Relaxed structures: H3SBr

In H3SBr, a fraction x of the S atoms was replaced by Se. Every composition used one cell of 10 atoms with 2 of these sites, and the atoms and the lattice relaxed.

H3SBr (R3m), relaxed in HSE06+D3 (VASP):
{"group": "R3m", "cell": {"a": 5.491, "c": 9.075}, "sites": [["Br", "3a", 0, 0, 0.4476], ["H", "9b", 0.0842, 0.5421, 0.6657], ["S", "3a", 0, 0, 0.9203]]}

H3SBr (R3m), relaxed in rev-vdW-DF2 (VASP):
{"group": "R3m", "cell": {"a": 5.536, "c": 8.497}, "sites": [["Br", "3a", 0, 0, 0.4501], ["H", "9b", 0.0831, 0.5415, 0.6669], ["S", "3a", 0, 0, 0.9141]]}

H3SBr (R3m), relaxed in LDA (GPAW) (doubtful: it relaxed to a cell whose proportions differ from the given one's by over 8%):
{"group": "R3m", "cell": {"a": 5.392, "c": 8.145}, "sites": [["Br", "3a", 0, 0, 0.4503], ["H", "9b", 0.0729, 0.5364, 0.668], ["S", "3a", 0, 0, 0.9106]]}

H3SBr (R3m), relaxed in vdW-DF3-opt1 (Quantum ESPRESSO) (doubtful: it relaxed to a cell whose proportions differ from the given one's by over 8%):
{"group": "R3m", "cell": {"a": 5.499, "c": 8.353}, "sites": [["Br", "3a", 0, 0, 0.4505], ["H", "9b", 0.0803, 0.5402, 0.6673], ["S", "3a", 0, 0, 0.9124]]}

H3SBr (R3m), relaxed in PBEsol+D3 (SIESTA) (doubtful: it relaxed to a cell whose proportions differ from the given one's by over 8%):
{"group": "R3m", "cell": {"a": 5.421, "c": 7.988}, "sites": [["Br", "3a", 0, 0, 0.447], ["H", "9b", 0.0697, 0.5348, 0.6694], ["S", "3a", 0, 0, 0.9098]]}

H6SeSBr2 (R3m), relaxed in r2SCAN+D3(BJ) (VASP) (doubtful: it relaxed to a cell whose proportions differ from the given one's by over 8%):
{"group": "R3m", "cell": {"a": 5.608, "c": 17.092}, "sites": [["Br", "3a", 0, 0, 0.2293], ["Br", "3a", 0, 0, 0.7188], ["H", "9b", 0.201, 0.402, 0.1704], ["H", "9b", 0.2102, 0.4204, 0.6645], ["S", "3a", 0, 0, 0.9562], ["Se", "3a", 0, 0, 0.4561]]}

H6SeSBr2 (R3m), relaxed in LDA (GPAW) (doubtful: it relaxed to a cell whose proportions differ from the given one's by over 8%):
{"group": "R3m", "cell": {"a": 5.457, "c": 16.633}, "sites": [["Br", "3a", 0, 0, 0.2316], ["Br", "3a", 0, 0, 0.719], ["H", "9b", 0.1952, 0.3904, 0.1714], ["H", "9b", 0.2041, 0.4082, 0.6641], ["S", "3a", 0, 0, 0.9535], ["Se", "3a", 0, 0, 0.4543]]}

H6SeSBr2 (R3m), relaxed in vdW-DF3-opt1 (Quantum ESPRESSO) (doubtful: it relaxed to a cell whose proportions differ from the given one's by over 8%):
{"group": "R3m", "cell": {"a": 5.565, "c": 16.962}, "sites": [["Br", "3a", 0, 0, 0.2306], ["Br", "3a", 0, 0, 0.7201], ["H", "9b", 0.1991, 0.3982, 0.1704], ["H", "9b", 0.2079, 0.4158, 0.6645], ["S", "3a", 0, 0, 0.9548], ["Se", "3a", 0, 0, 0.4549]]}

H6SeSBr2 (R3m), relaxed in PBEsol+D3 (SIESTA) (doubtful: it relaxed to a cell whose proportions differ from the given one's by over 8%):
{"group": "R3m", "cell": {"a": 5.504, "c": 16.288}, "sites": [["Br", "3a", 0, 0, 0.2294], ["Br", "3a", 0, 0, 0.7162], ["H", "9b", 0.1931, 0.3861, 0.1724], ["H", "9b", 0.2025, 0.405, 0.6647], ["S", "3a", 0, 0, 0.9531], ["Se", "3a", 0, 0, 0.4548]]}

H3SeBr (R3m), relaxed in HSE06+D3 (VASP):
{"group": "R3m", "cell": {"a": 5.635, "c": 9.285}, "sites": [["Br", "3a", 0, 0, 0.4493], ["H", "9b", 0.071, 0.5355, 0.6673], ["Se", "3a", 0, 0, 0.9138]]}

H3SeBr (R3m), relaxed in rev-vdW-DF2 (VASP) (doubtful: it relaxed to a cell whose proportions differ from the given one's by over 8%):
{"group": "R3m", "cell": {"a": 5.694, "c": 8.683}, "sites": [["Br", "3a", 0, 0, 0.4516], ["H", "9b", 0.0697, 0.5349, 0.6689], ["Se", "3a", 0, 0, 0.9066]]}

H3SeBr (R3m), relaxed in r2SCAN+D3(BJ) (VASP) (doubtful: it relaxed to a cell whose proportions differ from the given one's by over 8%):
{"group": "R3m", "cell": {"a": 5.695, "c": 8.567}, "sites": [["Br", "3a", 0, 0, 0.4479], ["H", "9b", 0.0717, 0.5358, 0.6695], ["Se", "3a", 0, 0, 0.9086]]}

H3SeBr (R3m), relaxed in LDA (GPAW) (doubtful: it relaxed to a cell whose proportions differ from the given one's by over 8%):
{"group": "R3m", "cell": {"a": 5.545, "c": 8.332}, "sites": [["Br", "3a", 0, 0, 0.4506], ["H", "9b", 0.0597, 0.5298, 0.6701], ["Se", "3a", 0, 0, 0.9042]]}

H3SeBr (R3m), relaxed in PBEsol+D3 (SIESTA) (doubtful: it relaxed to a cell whose proportions differ from the given one's by over 8%):
{"group": "R3m", "cell": {"a": 5.608, "c": 8.152}, "sites": [["Br", "3a", 0, 0, 0.4437], ["H", "9b", 0.0555, 0.5277, 0.672], ["Se", "3a", 0, 0, 0.9053]]}
